Relaxed structures from a DFT study of self-trapped holes (a peroxide at charge +2) in amorphous In-Zn oxide (In:Zn = 1:2)

They can include metastable forms and reference structures, such as a clean host or a free molecule. Learned potentials proposed many of the starting structures, and made any amorphous part.

A periodic cell (In24O84Zn48, charge +2), relaxed in r2SCAN:
156
Lattice="12.443 0 0 0 12.443 0 0 0 12.443" pbc="T T T"
Zn 10.761 6.42 0.011
O 11.56 11.482 0.03
O 8.812 6.003 0.113
O 1.509 6.488 0.15
O 8.936 9.587 0.247
O 3.738 10.784 0.314
Zn 7.677 1.816 0.553
In 3.737 6.089 0.569
In 11.056 9.49 0.617
In 4.401 0.357 0.658
O 2.115 0.367 1
O 4.878 2.353 1.138
O 4.059 8.193 1.071
O 8.457 0.083 1.336
Zn 0.63 1.572 1.318
O 11.071 1.963 1.282
O 0.735 9.617 1.388
O 11.266 7.548 1.507
Zn 6.017 7.832 1.483
O 6.506 10.383 1.506
O 0.74 3.637 1.647
O 5.758 5.787 1.57
Zn 3.227 3.187 1.779
In 7.848 5.198 1.921
In 1.018 7.575 1.87
In 10.475 12.413 1.904
O 7.633 3.021 2.1
In 8.336 9.608 2.346
In 4.048 10.015 2.34
Zn 11.313 3.598 2.383
O 7.786 7.613 2.398
O 3.275 5.099 2.455
O 10.36 10.287 2.58
Zn 6.732 11.91 2.727
O 4.547 12.107 2.735
O 0.029 0.089 2.845
O 9.825 4.854 2.75
Zn 5.804 2.556 2.857
Zn 10.662 6.582 3.046
Zn 2.538 0.178 3.057
Zn 0.543 10.62 3.077
Zn 1.495 4.737 3.164
O 2.524 2.087 3.252
O 0.133 6.12 3.289
O 2.379 7.709 3.496
In 5.036 5.465 3.583
Zn 8.354 1.849 3.653
O 5.143 8.917 3.709
O 6.567 1.022 3.836
O 2.414 10.801 3.802
O 9.892 0.643 3.987
O 7.17 5.373 4.045
O 7.774 10.723 4.053
O 11.45 3.173 4.298
Zn 7.984 7.12 4.333
O 5.018 3.51 4.445
O 0.034 9.277 4.41
Zn 10.582 9.426 4.413
In 11.936 1.11 4.604
Zn 9.596 4.12 4.574
O 9.957 7.528 4.57
Zn 4.974 0.34 4.769
In 0.779 7.365 4.851
Zn 6.332 9.748 5.037
O 1.87 4.697 5.105
In 3.711 8.233 5.052
In 2.929 2.772 5.174
Zn 8.972 11.796 5.166
O 8.278 2.926 5.288
O 4.665 6.349 5.49
Zn 6.652 4.003 5.638
Zn 1.394 10.291 5.628
O 7.326 8.214 5.754
O 0.141 11.844 5.829
O 0.866 2.106 5.936
O 5.588 11.335 5.916
In 12.379 4.188 5.964
O 9.997 10.326 6.025
O 3.656 0.989 6.072
O 10.272 4.83 6.23
Zn 10.514 6.761 6.323
O 1.931 8.458 6.29
Zn 3.3 5.395 6.487
O 0.024 6.347 6.503
O 4.715 8.885 6.748
Zn 6.22 7.007 6.789
Zn 8.65 9.135 6.835
O 8.594 0.118 6.992
Zn 8.126 1.966 6.965
In 1.37 0.503 7.236
O 3.231 3.613 7.171
O 7.264 5.279 7.21
Zn 11.26 11.255 7.178
Zn 6.812 11.908 7.309
O 6.322 2.688 7.408
In 4.259 10.794 7.498
O 2.174 11.009 7.593
Zn 9.111 4.503 7.732
O 9.624 7.685 7.721
Zn 1.306 7.274 7.773
In 4.407 1.969 7.957
O 12.288 3.717 8.069
O 3.048 6.435 8.14
O 7.633 10.265 8.099
O 11.836 0.411 8.312
Zn 4.226 7.944 8.439
O 5.272 0.035 8.471
Zn 11.203 2.176 8.451
O 9.305 2.627 8.46
Zn 1.77 3.418 8.519
O 2.375 1.578 8.726
Zn 6.293 4.19 8.683
Zn 9.039 11.381 8.748
O 6.155 7.518 8.787
Zn 8.153 6.683 8.879
O 10.859 10.44 9.002
O 0.088 7.266 9.271
O 9.805 5.372 9.4
O 3.992 9.654 9.378
In 11.877 5.234 9.513
In 10.594 8.4 9.473
Zn 2.1 10.307 9.488
O 4.601 3.652 9.635
Zn 6.929 9.213 9.579
Zn 3.374 5.283 9.76
O 1.48 4.691 10.009
Zn 8.826 1.735 10.1
O 7.14 5.219 10.061
O 8.59 8.185 10.131
In 11.48 12.061 10.401
Zn 5.462 12.315 10.382
O 9.26 12.364 10.386
O 1.171 11.76 10.487
Zn 2.1 1.029 10.571
Zn 5.943 6.547 10.654
O 11.791 1.884 10.757
O 6.182 10.528 10.809
Zn 8.731 4.764 11.018
O 4.042 6.655 10.976
O 3.944 1.008 11.104
Zn 0.884 7.716 11.103
O 2.021 9.238 11.146
Zn 4.426 2.901 11.436
O 11.354 8.12 11.425
O 0.66 2.12 11.463
In 4.37 9.117 11.514
O 8.769 2.874 11.624
O 11.472 4.742 11.666
O 6.282 7.985 11.922
O 6.458 0.588 11.995
Zn 8.238 7.855 12.01
Zn 10.666 2.894 12.094
In 1.099 4.358 12.104
In 7.597 11.22 12.227
O 3.157 4.053 12.361
In 1.559 10.973 12.439

A periodic cell (In24O84Zn48, charge +2), relaxed in HSE06:
156
Lattice="12.443 0 0 0 12.443 0 0 0 12.443" pbc="T T T"
Zn 10.757 6.425 0.006
O 11.545 11.474 0.025
O 8.808 5.999 0.129
O 1.506 6.497 0.16
O 8.926 9.593 0.257
O 3.735 10.778 0.32
Zn 7.695 1.8 0.546
In 3.736 6.1 0.579
In 11.044 9.495 0.61
In 4.386 0.356 0.661
O 2.104 0.35 0.999
O 4.851 2.344 1.142
O 4.062 8.197 1.07
O 8.461 0.067 1.334
Zn 0.622 1.567 1.311
O 11.065 1.962 1.286
O 0.725 9.616 1.374
O 11.266 7.559 1.499
Zn 6.022 7.84 1.478
O 6.507 10.355 1.528
O 0.75 3.639 1.644
O 5.762 5.795 1.582
Zn 3.217 3.2 1.783
In 7.847 5.192 1.932
In 1.007 7.584 1.865
In 10.471 12.412 1.903
O 7.627 3.022 2.088
In 4.027 10.014 2.344
Zn 11.321 3.589 2.395
O 7.791 7.63 2.401
In 8.344 9.611 2.353
O 3.282 5.114 2.456
O 10.355 10.29 2.574
Zn 6.717 11.891 2.746
O 4.549 12.095 2.722
O 0.012 0.096 2.846
Zn 5.802 2.546 2.845
O 9.825 4.853 2.753
Zn 2.546 0.183 3.041
Zn 10.662 6.584 3.036
Zn 0.535 10.624 3.058
Zn 1.501 4.76 3.166
O 2.529 2.088 3.261
O 0.138 6.141 3.284
O 2.362 7.729 3.49
In 5.042 5.457 3.58
Zn 8.345 1.843 3.65
O 5.108 8.935 3.722
O 6.561 1.019 3.833
O 2.405 10.806 3.777
O 9.896 0.643 3.988
O 7.167 5.384 4.038
O 7.774 10.712 4.056
O 11.459 3.167 4.308
Zn 7.985 7.132 4.329
O 5.019 3.516 4.435
O 0.029 9.293 4.406
Zn 10.58 9.43 4.416
In 11.937 1.107 4.602
Zn 9.609 4.119 4.582
O 9.962 7.53 4.567
Zn 4.989 0.341 4.791
In 0.77 7.395 4.837
Zn 6.319 9.743 5.039
O 1.865 4.676 5.106
In 3.703 8.217 5.054
In 2.92 2.767 5.174
Zn 8.972 11.794 5.169
O 8.278 2.931 5.277
O 4.656 6.345 5.476
Zn 6.655 4.002 5.632
Zn 1.408 10.301 5.602
O 7.328 8.218 5.759
O 0.154 11.85 5.827
O 0.855 2.095 5.939
O 5.58 11.327 5.935
In 12.385 4.191 5.96
O 9.999 10.329 6.031
O 3.662 1.006 6.068
O 10.291 4.834 6.229
Zn 10.521 6.765 6.32
O 1.927 8.464 6.275
Zn 3.3 5.387 6.487
O 0.034 6.356 6.469
O 4.694 8.884 6.746
Zn 6.23 7.003 6.787
Zn 8.657 9.13 6.847
O 8.568 0.118 6.985
Zn 8.118 1.968 6.954
In 1.371 0.503 7.235
O 3.232 3.604 7.164
O 7.267 5.273 7.215
Zn 11.294 11.231 7.177
Zn 6.803 11.885 7.335
O 6.314 2.679 7.418
In 4.256 10.783 7.507
O 2.188 11.024 7.592
Zn 9.127 4.507 7.728
O 9.635 7.68 7.73
Zn 1.295 7.261 7.758
In 4.404 1.965 7.946
O 12.294 3.73 8.061
O 3.041 6.436 8.137
O 7.654 10.264 8.121
O 11.858 0.407 8.312
Zn 11.218 2.17 8.409
O 9.324 2.628 8.423
Zn 4.228 7.944 8.439
O 5.256 0.029 8.479
Zn 1.773 3.413 8.517
O 2.38 1.573 8.716
Zn 6.282 4.189 8.685
Zn 9.068 11.397 8.727
O 6.156 7.517 8.784
Zn 8.157 6.674 8.894
O 10.882 10.429 8.998
O 0.076 7.25 9.269
O 9.814 5.357 9.407
O 3.991 9.651 9.387
In 11.878 5.225 9.522
In 10.594 8.401 9.474
Zn 2.108 10.32 9.495
O 4.589 3.652 9.633
Zn 6.943 9.208 9.591
Zn 3.361 5.291 9.773
O 1.472 4.682 10.015
Zn 8.856 1.762 10.074
O 7.136 5.217 10.065
O 8.601 8.172 10.139
O 9.322 12.405 10.335
In 11.487 12.063 10.401
Zn 5.451 12.307 10.392
O 1.168 11.755 10.503
Zn 2.098 1.023 10.562
Zn 5.941 6.555 10.651
O 11.825 1.879 10.78
O 6.182 10.524 10.819
Zn 8.721 4.767 11.028
O 4.044 6.652 10.991
O 3.938 1.006 11.117
Zn 0.877 7.724 11.103
O 2.025 9.24 11.15
Zn 4.406 2.904 11.437
O 11.348 8.13 11.42
O 0.662 2.125 11.457
In 4.362 9.116 11.523
O 8.781 2.869 11.616
O 11.485 4.746 11.668
O 6.278 7.994 11.916
O 6.443 0.563 12.026
Zn 8.235 7.857 12.018
Zn 10.679 2.888 12.089
In 1.104 4.37 12.111
In 7.549 11.193 12.272
O 3.154 4.077 12.363
In 1.564 10.962 12.44

A periodic cell (In24O84Zn48, charge +1, net moment 1 μB), relaxed in r2SCAN:
156
Lattice="12.443 0 0 0 12.443 0 0 0 12.443" pbc="T T T"
Zn 10.771 6.399 0.004
O 11.559 11.482 0.019
O 8.82 6.002 0.108
O 1.524 6.5 0.152
O 8.955 9.583 0.223
O 3.729 10.78 0.309
Zn 7.688 1.83 0.543
In 3.756 6.117 0.569
In 11.063 9.489 0.607
In 4.418 0.35 0.658
O 2.145 0.327 1.047
O 4.08 8.207 1.063
O 4.863 2.355 1.153
O 8.47 0.094 1.326
Zn 0.67 1.579 1.286
O 11.093 1.976 1.292
O 0.739 9.623 1.388
O 11.268 7.543 1.499
Zn 6.041 7.848 1.474
O 6.531 10.4 1.453
O 5.777 5.802 1.571
O 0.767 3.678 1.706
Zn 3.235 3.22 1.794
In 7.862 5.19 1.912
In 1.015 7.579 1.87
In 10.488 12.431 1.89
O 7.623 3.024 2.116
In 8.339 9.636 2.306
In 4.035 10.012 2.337
Zn 11.327 3.603 2.383
O 7.803 7.634 2.393
O 3.291 5.13 2.471
O 10.367 10.297 2.567
Zn 6.738 11.918 2.681
O 4.563 12.09 2.737
O 0.041 0.108 2.825
O 9.832 4.855 2.758
Zn 5.803 2.555 2.862
Zn 10.662 6.586 3.043
Zn 2.565 0.18 3.077
Zn 0.55 10.639 3.072
Zn 1.511 4.767 3.191
O 2.559 2.087 3.26
O 0.134 6.141 3.3
O 2.378 7.728 3.497
Zn 8.358 1.847 3.648
In 5.059 5.473 3.585
O 5.144 8.917 3.704
O 6.573 1.012 3.824
O 2.422 10.798 3.803
O 9.898 0.641 3.984
O 7.186 5.379 4.045
O 7.773 10.727 4.032
O 11.444 3.174 4.309
Zn 7.992 7.133 4.319
O 5.024 3.518 4.447
O 0.034 9.287 4.397
Zn 10.582 9.433 4.392
In 11.946 1.116 4.594
Zn 9.589 4.113 4.581
O 9.964 7.534 4.571
Zn 4.99 0.342 4.773
In 0.774 7.382 4.857
Zn 6.34 9.754 5.021
O 1.874 4.705 5.122
In 3.715 8.233 5.054
In 2.937 2.773 5.182
Zn 8.961 11.798 5.156
O 8.27 2.915 5.288
O 4.669 6.35 5.494
Zn 1.399 10.297 5.625
Zn 6.653 3.999 5.651
O 7.322 8.213 5.744
O 0.155 11.844 5.779
O 0.887 2.111 5.923
O 5.584 11.327 5.913
In 12.375 4.181 5.976
O 9.994 10.322 6.01
O 3.673 0.992 6.075
O 10.265 4.831 6.234
Zn 10.512 6.756 6.324
O 1.929 8.462 6.294
Zn 3.304 5.394 6.492
O 0.023 6.348 6.501
Zn 6.228 7.005 6.796
O 4.707 8.882 6.755
Zn 8.652 9.127 6.824
O 8.582 0.097 6.988
Zn 8.098 1.95 6.974
Zn 11.228 11.288 7.144
In 1.348 0.507 7.241
O 3.227 3.612 7.181
O 7.27 5.282 7.217
Zn 6.801 11.904 7.315
O 6.288 2.697 7.382
In 4.254 10.793 7.499
O 2.171 11.018 7.584
Zn 9.12 4.468 7.746
O 9.634 7.692 7.72
Zn 1.304 7.266 7.775
In 4.393 1.966 7.977
O 12.274 3.703 8.07
O 3.046 6.431 8.143
O 7.598 10.234 8.07
O 11.84 0.387 8.219
O 9.221 2.613 8.446
O 5.269 0.032 8.478
Zn 11.156 2.162 8.5
Zn 1.755 3.412 8.511
Zn 4.218 7.943 8.45
O 2.36 1.575 8.748
Zn 6.311 4.171 8.69
O 6.147 7.51 8.786
Zn 8.99 11.34 8.771
Zn 8.169 6.661 8.886
O 10.826 10.461 9.014
O 0.088 7.256 9.271
O 9.808 5.366 9.411
O 3.973 9.66 9.374
In 11.881 5.216 9.528
In 10.597 8.407 9.475
Zn 2.09 10.351 9.492
O 4.611 3.646 9.646
Zn 6.919 9.203 9.575
Zn 3.38 5.276 9.771
O 1.492 4.675 10.009
O 7.149 5.214 10.066
O 8.588 8.185 10.118
Zn 9.004 1.681 10.18
In 11.454 12.084 10.389
Zn 5.457 12.322 10.394
O 11.115 1.743 10.457
O 1.164 11.811 10.487
O 9.018 12.211 10.475
Zn 2.053 1.127 10.633
Zn 5.945 6.539 10.647
O 6.164 10.521 10.803
Zn 8.731 4.713 11.03
O 4.044 6.681 10.96
O 3.932 1.013 11.102
Zn 0.89 7.714 11.1
O 1.995 9.26 11.132
O 11.357 8.111 11.421
Zn 4.435 2.898 11.456
In 4.399 9.142 11.506
O 8.774 2.879 11.685
O 11.509 4.734 11.666
O 0.871 2.169 11.758
O 6.295 7.976 11.913
O 6.415 0.579 12.043
Zn 10.786 2.819 12.032
Zn 8.252 7.85 12.001
In 1.14 4.341 12.125
In 7.673 11.264 12.136
O 3.219 4.113 12.369
In 1.55 10.982 12.424

A periodic cell (In24O84Zn48, charge +1, net moment 1 μB), relaxed in HSE06:
156
Lattice="12.443 0 0 0 12.443 0 0 0 12.443" pbc="T T T"
Zn 10.762 6.409 -0.001
O 11.544 11.473 0.024
O 8.815 6 0.125
O 1.527 6.523 0.165
O 8.956 9.589 0.223
O 3.731 10.781 0.316
Zn 7.696 1.829 0.542
In 3.763 6.129 0.578
In 11.055 9.491 0.606
In 4.413 0.351 0.658
O 2.13 0.326 1.035
O 4.088 8.217 1.061
O 4.845 2.347 1.157
O 8.488 0.095 1.325
Zn 0.67 1.592 1.344
O 11.106 1.975 1.293
O 0.73 9.624 1.376
O 6.548 10.4 1.446
O 11.273 7.551 1.492
Zn 6.045 7.854 1.468
O 5.781 5.811 1.584
O 0.773 3.689 1.69
Zn 3.234 3.23 1.797
In 7.862 5.189 1.927
In 1.008 7.594 1.871
In 10.492 12.43 1.893
O 7.623 3.035 2.111
In 8.341 9.647 2.298
In 4.026 10.018 2.339
Zn 11.332 3.6 2.396
O 7.806 7.657 2.394
O 3.3 5.143 2.468
O 10.359 10.296 2.562
Zn 6.748 11.915 2.674
O 4.563 12.085 2.726
O 0.021 0.103 2.845
O 9.832 4.858 2.766
Zn 5.806 2.551 2.852
Zn 10.666 6.59 3.036
Zn 2.572 0.181 3.054
Zn 0.543 10.637 3.06
Zn 1.519 4.788 3.188
O 2.539 2.09 3.258
O 0.142 6.16 3.293
O 2.366 7.738 3.496
In 5.063 5.467 3.585
Zn 8.354 1.845 3.651
O 5.114 8.935 3.71
O 6.575 1.01 3.812
O 2.416 10.799 3.781
O 9.901 0.641 3.99
O 7.181 5.392 4.04
O 7.773 10.72 4.028
O 11.455 3.166 4.317
Zn 7.992 7.148 4.312
O 5.024 3.525 4.434
O 0.027 9.292 4.391
Zn 10.575 9.433 4.395
In 11.938 1.107 4.604
Zn 9.606 4.114 4.594
O 9.968 7.53 4.571
Zn 5.01 0.332 4.774
In 0.767 7.402 4.846
Zn 6.332 9.752 5.014
O 1.865 4.677 5.12
In 3.707 8.227 5.053
In 2.921 2.762 5.176
Zn 8.957 11.794 5.16
O 8.279 2.918 5.287
O 4.657 6.352 5.479
Zn 6.658 3.989 5.648
Zn 1.401 10.304 5.605
O 7.318 8.216 5.747
O 0.152 11.841 5.791
O 0.876 2.092 5.926
O 5.575 11.317 5.926
In 12.38 4.173 5.979
O 9.991 10.321 6.014
O 3.694 1.011 6.052
O 10.288 4.826 6.243
Zn 10.519 6.753 6.324
O 1.921 8.469 6.279
Zn 3.301 5.387 6.486
O 0.034 6.349 6.471
Zn 6.234 6.997 6.79
O 4.678 8.888 6.751
Zn 8.654 9.12 6.834
O 8.561 0.091 6.991
Zn 8.11 1.951 6.979
In 1.325 0.499 7.248
O 3.226 3.605 7.167
O 7.282 5.279 7.227
Zn 11.234 11.27 7.156
Zn 6.793 11.881 7.328
O 6.289 2.692 7.384
In 4.25 10.788 7.506
O 2.182 11.034 7.59
O 9.647 7.688 7.726
Zn 9.142 4.457 7.754
Zn 1.292 7.256 7.761
In 4.395 1.962 7.942
O 12.287 3.713 8.072
O 3.038 6.434 8.135
O 7.607 10.227 8.086
O 11.841 0.376 8.234
O 9.243 2.602 8.444
Zn 4.216 7.946 8.446
O 5.255 0.03 8.478
Zn 11.183 2.16 8.532
Zn 1.766 3.411 8.515
O 2.368 1.568 8.716
Zn 6.302 4.167 8.692
O 6.14 7.505 8.779
Zn 8.992 11.342 8.78
Zn 8.169 6.646 8.888
O 10.825 10.453 9.028
O 0.076 7.249 9.269
O 9.82 5.356 9.42
O 3.977 9.659 9.385
In 11.886 5.214 9.534
In 10.589 8.404 9.478
Zn 2.095 10.349 9.499
O 4.595 3.645 9.634
Zn 6.923 9.193 9.582
Zn 3.37 5.286 9.774
O 1.484 4.678 10.018
O 7.143 5.211 10.068
O 8.591 8.165 10.119
Zn 9.033 1.681 10.183
In 11.437 12.081 10.406
Zn 5.464 12.321 10.398
O 11.161 1.735 10.489
O 1.145 11.792 10.501
O 9.024 12.209 10.483
Zn 2.088 1.056 10.576
Zn 5.942 6.546 10.641
O 6.174 10.521 10.81
Zn 8.719 4.72 11.037
O 4.046 6.664 10.977
O 3.941 1.008 11.113
Zn 0.883 7.735 11.098
O 2.001 9.268 11.142
Zn 4.408 2.904 11.445
O 11.35 8.121 11.417
In 4.412 9.159 11.518
O 0.949 2.191 11.719
O 8.774 2.88 11.681
O 11.523 4.74 11.67
O 6.29 7.983 11.905
Zn 10.766 2.824 12.038
Zn 8.247 7.857 12.005
O 6.414 0.568 12.064
In 1.143 4.396 12.137
In 7.673 11.268 12.143
O 3.206 4.126 12.374
In 1.556 10.98 12.432
